Relaxed structures from a DFT study of Zn on Al's site near the interface of amorphous Al2O3 on amorphous InGaZn4O7

They can include metastable forms and reference structures, such as a clean host or a free molecule. Learned potentials proposed many of the starting structures, and made any amorphous part.

A periodic cell (Al51Ga11In11O155Zn45, net moment 1 μB), relaxed in HSE06:
273
Lattice="11 0 0 0 11 0 0 0 25.5228" pbc="T T T"
Al 3.618 1.344 0.019
Zn 3.561 4.383 0.027
Zn 0.558 1.347 0.157
O 5.508 3.875 0.16
O 8.561 7.761 0.164
Al 10.688 4.588 0.317
Zn 2.242 6.966 0.347
Zn 10.518 7.905 0.412
Zn 5.091 8.637 0.366
Ga 6.647 0.5 0.492
O 7.006 9.731 0.561
In 7.579 5.832 0.659
O 3.201 8.838 0.76
Zn 8.621 2.304 1.402
O 2.998 5.609 1.413
O 6.016 7.206 1.417
O 3.957 1.86 1.678
O 10.439 1.563 1.805
O 7.773 3.989 2.05
O 6.874 1.365 2.095
O 10.871 4.478 2.1
O 0.872 7.6 2.087
In 7.751 8.457 2.098
In 5.723 3.197 2.249
Zn 4.463 6.522 2.364
O 8.665 6.595 2.547
Zn 1.363 5.699 2.556
Zn 2.368 8.9 2.59
Zn 10.71 10.903 2.761
O 9.542 9.364 2.929
Ga 3.063 0.964 3.036
O 1.681 10.688 3.027
Zn 0.337 2.796 3.143
O 4.872 4.873 3.291
Zn 10.488 7.695 3.521
In 8.944 4.827 3.627
O 3.802 7.921 3.601
O 6.965 9.596 3.618
O 4.403 0.019 3.841
O 2.182 2.449 3.78
Zn 6.311 0.653 3.85
O 5.56 2.547 4.346
O 1.961 5.466 4.433
Zn 5.298 8.945 4.42
In 3.441 3.858 4.619
Ga 8.645 10.017 4.575
O 10.219 3.408 4.672
O 10.276 0.17 4.761
Zn 5.768 5.708 4.812
O 0.926 8.392 4.85
O 9.962 6.314 5.011
Zn 2.609 7.318 5.049
Zn 1.036 10.343 5.115
O 7.588 5.014 5.272
O 7.68 0.429 5.353
O 6.352 7.363 5.532
Zn 4.258 0.454 5.734
In 0.389 4.836 5.725
O 8.926 8.634 5.758
Ga 8.129 6.867 5.887
Zn 9.421 1.52 5.952
O 4.643 4.639 6.063
O 2.396 0.216 6.183
In 6.455 3.216 6.171
O 5.123 9.741 6.183
In 10.746 7.961 6.573
O 1.798 3.566 6.657
O 3.245 7.743 6.816
Zn 6.643 10.813 6.913
O 5.369 1.466 7.007
Zn 1.492 1.642 7.017
O 8.204 2.47 7.146
Zn 5.305 8.119 7.193
O 0.555 6.176 7.397
Zn 2.729 9.588 7.441
O 0.722 9.462 7.529
O 10.694 1.439 7.623
O 8.729 6.923 7.715
Zn 4.684 5.112 7.945
O 6.258 4.05 8.172
Zn 2.327 6.787 8.196
Ga 1.956 3.823 8.51
O 5.594 6.762 8.511
O 6.815 9.697 8.47
Zn 4.237 1.219 8.573
Zn 9.716 2.875 8.556
Zn 0.035 10.817 8.7
Zn 7.023 2.388 8.801
Zn 7.305 5.651 8.806
O 2.52 2.103 8.909
Zn 10.225 5.758 8.925
O 3.826 10.338 8.87
O 3.103 5.127 9.06
In 8.375 8.54 9.136
O 0.354 4.011 9.352
O 8.774 4.506 9.352
O 2.324 7.825 9.774
O 9.514 10.154 9.763
O 5.7 1.437 9.918
O 8.578 2.082 10.1
Zn 5.771 10.3 10.087
O 10.426 7.201 10.227
O 7.541 7.135 10.402
Zn 5.548 7.282 10.37
O 1.152 10.906 10.363
In 2.901 9.638 10.637
Ga 8.598 0.421 10.872
In 2.142 1.699 11.003
Ga 1.091 7.274 10.978
Ga 8.41 3.731 11.116
Zn 3.483 5.111 11.186
O 4.806 8.883 11.167
O 6.59 3.954 11.349
Zn 0.358 4.388 11.323
Ga 5.413 2.515 11.374
O 3.704 3.194 11.438
O 7.186 10.47 11.43
Zn 10.796 9.969 11.521
Zn 8.974 6.977 11.72
O 3.53 0.338 11.765
O 1.688 5.731 11.802
O 9.59 4.983 11.859
O 4.917 6.199 11.948
O 0.716 2.677 12.147
O 1.315 8.72 12.148
O 9.814 0.469 12.234
O 9.469 8.714 12.6
Zn 6.444 5.343 12.794
O 8.44 2.667 12.875
Zn 4.78 7.964 12.912
O 5.641 1.693 13.121
Zn 7.78 9.634 13.055
Ga 10.177 2.059 13.157
Al 4.159 0.586 13.363
O 7.978 6.323 13.592
O 2.932 7.805 13.69
Zn 9.667 5.389 13.834
Zn 10.947 8.558 13.823
Zn 2.011 6.058 13.883
Ga 7.129 2.467 14.132
Zn 4.335 3.232 14.13
O 6.304 8.37 14.093
O 3.173 1.64 14.246
Zn 1.583 2.717 14.155
O 6.207 4.105 14.35
O 2.755 4.348 14.284
O 4.248 10.067 14.29
O 10.475 3.793 14.398
O 0.147 6.715 14.367
O 0.156 1.372 14.495
O 7.204 10.645 14.635
O 1.162 9.766 14.768
Al 2.795 9.15 14.893
Al 7.508 7.356 14.985
Al 5.757 9.796 15.27
Al 0.327 0.093 15.589
O 7.784 1.901 15.785
O 8.915 7.96 15.842
Al 8.1 0.191 16.012
O 4.343 5.673 16.041
O 9.706 10.482 15.998
Al 10.739 3.788 16.11
Al 2.946 4.429 16.15
Al 5.896 4.778 16.074
O 4.625 3.224 16.165
O 1.907 6.015 16.245
O 6.785 6.383 16.226
Al 0.31 6.672 16.154
O 1.466 3.276 16.293
O 3.123 8.619 16.49
O 5.326 0.176 16.567
O 10.115 5.451 16.628
O 6.268 8.886 16.702
O 7.4 4.176 16.992
Al 9.719 8.991 16.967
O 0.922 0.564 17.088
Al 4.849 1.786 17.142
O 0.323 8.219 17.06
O 9.834 2.902 17.26
Al 7.962 2.559 17.537
Al 3.462 6.365 17.469
Al 1.622 2.029 17.563
Al 8.563 5.369 17.567
O 7.712 10.977 17.745
Al 6.389 7.441 17.787
Al 1.943 8.698 17.784
O 3.289 1.546 17.963
O 3.125 4.625 17.989
Al 6.054 10.223 17.98
O 6.179 2.341 18.229
O 5.007 6.535 18.45
O 7.761 6.594 18.57
O 2.456 7.257 18.619
O 9.494 9.438 18.678
O 2.202 10.043 18.856
O 1.084 2.933 18.972
O 8.79 1.887 19.083
Al 10.19 3.073 19.116
O 9.157 4.574 19.122
O 5.977 8.806 19.087
Al 8.932 0.13 19.24
O 5.08 0.125 19.326
Al 3.319 0.343 19.261
Al 2.52 4.158 19.551
Al 5.746 3.091 19.741
O 6.449 4.684 20.075
O 1.137 5.315 20.055
Al 5.189 5.921 20.089
Al 10.005 8.506 20.068
O 3.957 3.075 20.153
Al 8.164 5.633 20.16
O 0.727 8.409 20.172
O 10.673 0.257 20.275
Al 2.021 6.982 20.323
Al 1.175 10.148 20.429
O 9.323 7.001 20.466
O 3.57 5.56 20.641
Al 5.043 8.63 20.574
O 7.759 10.8 20.564
Al 6.107 0.326 20.848
O 2.449 0.416 20.802
O 10.506 3.044 20.957
O 3.319 8.326 20.982
O 5.936 2.049 21.159
O 5.854 7.146 21.197
Al 0.541 4.393 21.408
O 9.52 9.188 21.649
Al 10.743 1.438 21.668
O 5.305 9.977 21.66
Al 4.308 2.602 21.87
O 2.15 3.787 22.022
O 8.357 5.559 22.026
O 1.834 6.64 22.131
Al 9.024 7.304 22.189
Al 8.411 10.489 22.231
O 0.949 10.075 22.371
O 9.236 1.13 22.527
Al 3.271 5.328 22.5
Al 2.349 0.316 22.586
Al 2.981 8.058 22.744
O 3.969 1.133 22.785
O 4.709 4.066 22.829
O 1.071 1.62 22.926
O 6.844 0.31 23.007
O 10.768 4.839 22.953
O 7.629 7.936 23.008
Al 5.974 7.21 23.084
O 4.211 6.813 23.162
Al 8.945 4.593 23.336
O 10.433 7.497 23.272
O 7.552 3.382 23.398
Al 10.617 9.309 23.367
Al 5.073 10.554 23.383
Al 7.897 1.661 23.541
O 3.261 9.836 23.479
Al 0.815 6.359 23.642
Al 1.639 3.27 23.747
O 8.969 9.945 23.894
Al 6.041 4.216 24.006
O 2.272 5.087 24.078
O 5.752 8.859 24.086
O 6.536 5.876 24.219
O 1.935 7.865 24.209
Al 7.699 8.892 24.545
O 3.001 2.731 24.749
Al 2.119 9.567 24.988
O 5.047 0.402 25.081
O 0.382 3.169 25.069
O 9.072 4.746 25.117
O 0.3 9.535 25.08
O 8.015 1.478 25.264
O 0.345 6.155 25.412
O 2.174 0.317 25.482

A periodic cell (Al51Ga11In11O155Zn45, charge +1), relaxed in HSE06:
273
Lattice="11 0 0 0 11 0 0 0 25.5228" pbc="T T T"
Al 3.62 1.351 0.034
Zn 3.565 4.393 0.031
Zn 0.557 1.351 0.165
O 5.513 3.893 0.166
O 8.56 7.77 0.167
Al 10.688 4.595 0.326
Zn 2.247 6.979 0.355
Zn 10.519 7.915 0.401
Zn 5.094 8.646 0.369
Ga 6.648 0.508 0.488
O 7.001 9.738 0.569
In 7.576 5.841 0.657
O 3.205 8.847 0.767
Zn 8.624 2.305 1.401
O 3.002 5.617 1.419
O 6.023 7.215 1.428
O 3.967 1.859 1.694
O 10.44 1.561 1.817
O 7.774 3.994 2.05
O 6.881 1.368 2.095
O 10.868 4.487 2.114
O 0.88 7.609 2.085
In 7.758 8.471 2.101
In 5.728 3.198 2.251
Zn 4.472 6.518 2.365
Zn 1.367 5.709 2.556
O 8.674 6.611 2.557
Zn 2.376 8.903 2.599
Zn 10.735 10.903 2.776
O 9.549 9.37 2.945
Ga 3.068 0.963 3.049
Zn 0.335 2.796 3.143
O 1.694 10.685 3.051
O 4.872 4.868 3.306
Zn 10.49 7.688 3.507
In 8.943 4.83 3.619
O 3.819 7.921 3.609
O 6.979 9.61 3.64
Zn 6.329 0.642 3.841
O 2.18 2.448 3.79
O 4.414 0.016 3.856
O 5.582 2.523 4.349
O 1.964 5.483 4.436
Zn 5.31 8.937 4.422
In 3.422 3.873 4.621
Ga 8.672 10.013 4.59
O 10.207 3.396 4.683
O 10.294 0.167 4.775
Zn 5.759 5.721 4.823
O 0.938 8.382 4.846
O 9.959 6.313 5.014
Zn 2.627 7.335 5.06
Zn 1.046 10.332 5.173
O 7.58 5.017 5.265
O 7.712 0.438 5.368
O 6.346 7.369 5.563
Zn 4.282 0.473 5.738
In 0.386 4.839 5.714
O 8.922 8.633 5.785
Zn 9.438 1.549 5.928
Ga 8.128 6.858 5.894
O 4.654 4.615 6.063
O 2.433 0.224 6.211
In 6.462 3.218 6.152
O 5.156 9.759 6.181
O 1.812 3.584 6.636
In 10.753 7.953 6.56
O 3.296 7.778 6.826
Zn 6.68 10.813 6.922
O 5.403 1.453 7.033
Zn 1.516 1.661 7.004
O 8.192 2.464 7.149
Zn 5.367 8.178 7.251
O 0.571 6.181 7.384
O 0.717 9.507 7.454
Zn 2.725 9.594 7.497
O 10.697 1.478 7.576
O 8.711 6.879 7.716
Zn 4.688 5.106 7.932
O 6.272 4.052 8.171
Zn 2.353 6.783 8.169
O 6.768 9.572 8.429
Ga 1.96 3.837 8.491
O 5.593 6.744 8.511
Zn 4.238 1.208 8.583
Zn 9.718 2.872 8.56
Zn 0.03 10.846 8.648
Zn 7.005 2.381 8.805
Zn 7.306 5.639 8.834
O 2.545 2.127 8.883
Zn 10.214 5.737 8.891
O 3.848 10.323 8.924
O 3.112 5.134 9.048
In 8.4 8.487 9.163
O 0.355 4.015 9.331
O 8.77 4.483 9.363
O 2.271 7.866 9.704
O 9.494 10.163 9.693
O 5.7 1.414 9.931
O 8.564 2.064 10.082
Zn 5.715 10.236 10.071
O 10.347 7.205 10.163
O 1.155 10.981 10.269
O 7.519 7.091 10.41
Zn 5.53 7.262 10.385
In 2.847 9.624 10.701
Ga 8.558 0.395 10.825
Ga 1.025 7.306 10.9
In 2.143 1.708 10.982
Ga 8.409 3.699 11.131
Zn 3.474 5.109 11.163
O 4.769 8.847 11.188
Zn 0.363 4.385 11.309
Ga 5.398 2.485 11.393
O 3.694 3.188 11.442
O 6.59 3.912 11.357
Zn 10.778 10 11.432
O 7.183 10.375 11.357
O 1.669 5.768 11.742
Zn 8.948 6.955 11.747
O 3.477 0.322 11.819
O 9.593 4.965 11.856
O 4.934 6.149 11.926
O 1.178 8.783 11.992
O 0.698 2.668 12.129
O 9.759 0.434 12.198
O 9.44 8.661 12.643
Zn 6.449 5.304 12.797
O 8.444 2.643 12.88
Zn 4.789 7.9 12.957
Zn 7.786 9.619 13.043
O 5.62 1.656 13.13
Ga 10.178 2.004 13.137
Al 4.118 0.555 13.417
O 7.989 6.255 13.618
Zn 0.081 8.551 13.7
Zn 9.703 5.338 13.827
Zn 2.074 6.088 13.796
O 3.104 7.681 13.827
Ga 7.117 2.425 14.127
Zn 4.318 3.236 14.137
O 6.376 8.39 14.08
Zn 1.556 2.699 14.16
O 3.173 1.658 14.294
O 2.72 4.348 14.287
O 0.176 6.702 14.337
O 0.201 1.257 14.414
O 10.497 3.725 14.407
O 6.179 4.069 14.36
O 4.256 10.054 14.369
O 7.231 10.696 14.609
O 1.258 9.663 14.833
Al 7.536 7.335 14.979
Al 2.884 8.977 14.952
Al 5.811 9.816 15.256
Al 0.373 0.015 15.563
O 7.811 1.92 15.783
O 8.945 7.855 15.906
Al 8.142 0.211 15.996
O 9.719 10.434 15.958
Al 10.742 3.775 16.123
Al 2.919 4.426 16.146
Al 5.889 4.775 16.077
O 4.307 5.662 16.054
Al 0.232 6.702 16.123
O 4.589 3.255 16.206
O 6.694 6.411 16.19
O 1.465 3.254 16.298
O 1.837 5.976 16.278
O 5.346 0.197 16.573
O 10.11 5.427 16.611
O 3.147 8.414 16.596
O 6.328 8.923 16.696
O 7.407 4.199 16.985
Al 9.706 8.98 16.979
O 0.897 0.554 17.072
O 0.311 8.213 17.081
Al 4.843 1.793 17.151
O 9.837 2.901 17.28
Al 3.44 6.536 17.391
Al 7.958 2.564 17.539
Al 1.608 2.006 17.569
Al 8.587 5.364 17.585
O 7.74 0.022 17.733
Al 6.382 7.463 17.773
Al 1.897 8.681 17.847
O 3.28 1.546 17.965
O 3.043 4.717 17.969
Al 6.082 10.255 17.981
O 6.178 2.369 18.221
O 4.978 6.563 18.426
O 7.751 6.598 18.541
O 2.406 7.232 18.653
O 9.484 9.46 18.678
O 2.208 10.058 18.852
O 1.095 2.954 18.966
O 8.774 1.919 19.108
Al 10.185 3.087 19.133
O 9.166 4.598 19.138
O 5.963 8.824 19.071
Al 8.937 0.158 19.247
O 5.095 0.152 19.33
Al 3.332 0.349 19.268
Al 2.513 4.184 19.582
Al 5.761 3.112 19.741
O 3.963 3.108 20.124
O 6.442 4.716 20.062
O 1.121 5.319 20.077
Al 5.173 5.95 20.07
Al 9.992 8.535 20.071
Al 8.15 5.655 20.162
O 0.717 8.432 20.162
O 10.674 0.277 20.27
Al 2.004 6.986 20.348
Al 1.173 10.166 20.435
O 9.287 7.038 20.456
O 3.561 5.571 20.637
Al 5.037 8.651 20.569
O 7.759 10.811 20.563
O 2.449 0.433 20.8
Al 6.112 0.348 20.868
O 10.516 3.045 20.963
O 3.31 8.341 20.984
O 5.93 2.076 21.159
O 5.847 7.164 21.185
Al 0.54 4.391 21.429
Al 10.746 1.441 21.679
O 9.526 9.208 21.658
O 5.297 9.992 21.659
Al 4.295 2.626 21.861
O 2.164 3.787 22.02
O 8.369 5.57 22.025
O 1.832 6.65 22.143
Al 9.022 7.317 22.19
Al 8.408 10.5 22.234
O 0.946 10.096 22.366
O 9.236 1.139 22.53
Al 3.277 5.341 22.508
Al 2.352 0.331 22.587
O 3.969 1.151 22.775
O 4.709 4.084 22.826
Al 2.981 8.074 22.751
O 1.073 1.632 22.936
O 6.838 0.331 22.993
O 10.771 4.842 22.968
O 7.626 7.95 23.004
Al 5.973 7.224 23.079
O 4.211 6.827 23.159
Al 8.944 4.606 23.343
O 10.433 7.508 23.273
O 7.551 3.396 23.399
Al 10.613 9.324 23.367
Al 5.068 10.569 23.383
Al 7.895 1.676 23.54
O 3.257 9.854 23.483
Al 0.815 6.369 23.652
Al 1.646 3.277 23.76
O 8.962 9.957 23.899
Al 6.04 4.229 24.006
O 2.275 5.092 24.08
O 5.751 8.873 24.087
O 6.537 5.89 24.215
O 1.938 7.877 24.217
Al 7.696 8.899 24.547
O 3.009 2.737 24.759
Al 2.12 9.579 24.997
O 5.048 0.416 25.079
O 0.389 3.177 25.084
O 9.073 4.757 25.124
O 0.299 9.549 25.077
O 8.014 1.487 25.261
O 0.348 6.162 25.42
O 2.176 0.325 25.503
